Relaxed surfaces of Te5Sn2 (R-3m)

Miller indices refer to the conventional cell with roughly a = 4.3 Å, c = 41.7 Å. A slab's termination, or an adsorbate's site, needn't be the most stable one. Unless it was free, the lattice is the bulk crystal's, which may come from another functional.

A (0001) slab (2 Sn and 5 Te atoms), relaxed in r2SCAN with the first 3 atoms held:
7
Lattice="4.3455 0 0 -2.1727 3.7633 0 0 0 25.4189" pbc="T T F"
Te 2.173 1.254 10.871
Te 0 0 12.709
Te 0 2.509 14.547
Te 0 0 7.146
Sn 0 2.509 8.731
Sn 2.173 1.254 16.688
Te 0 0 18.273
